Relaxed structures from a DFT study of a free-standing (100) film of 6 cation layers cut from monoclinic (P21/c) ZrO2; bare

They can include metastable forms, forms that only their symmetry keeps from distorting, and reference structures, such as a clean host or a free molecule. Many lattices were held, and may come from another functional. Learned potentials proposed many of the starting structures, and made any amorphous part.

A film (24 O and 12 Zr atoms), relaxed in r2SCAN+rVV10:
36
Lattice="5.2336 0 0 0 5.2913 0 0 0 28.4" pbc="T T F"
O 0.977 1.376 7.014
O 1.677 4.021 7.014
Zr 2.27 0.329 8.047
Zr 0.384 2.974 8.047
O 3.88 1.623 8.813
O 4.005 4.268 8.814
O 1.359 1.772 9.489
O 1.292 4.418 9.489
Zr 4.989 0.4 10.261
Zr 2.894 3.046 10.262
O 4.418 2.192 11.292
O 3.464 4.838 11.293
O 0.833 0.351 12.044
O 1.814 2.997 12.044
Zr 0.25 2.154 13.071
Zr 2.397 4.799 13.071
O 3.895 0.798 13.931
O 3.986 3.444 13.931
O 1.369 0.925 14.468
O 1.278 3.57 14.468
Zr 2.866 2.215 15.328
Zr 5.014 4.861 15.329
O 4.431 1.372 16.355
O 3.451 4.018 16.356
O 1.802 2.177 17.106
O 0.847 4.822 17.107
Zr 0.278 1.323 18.138
Zr 2.373 3.969 18.138
O 3.977 2.596 18.91
O 3.91 5.241 18.911
O 1.389 0.1 19.586
O 1.265 2.746 19.586
Zr 3.002 1.395 20.353
Zr 4.888 4.041 20.352
O 4.294 0.347 21.386
O 3.596 2.993 21.386
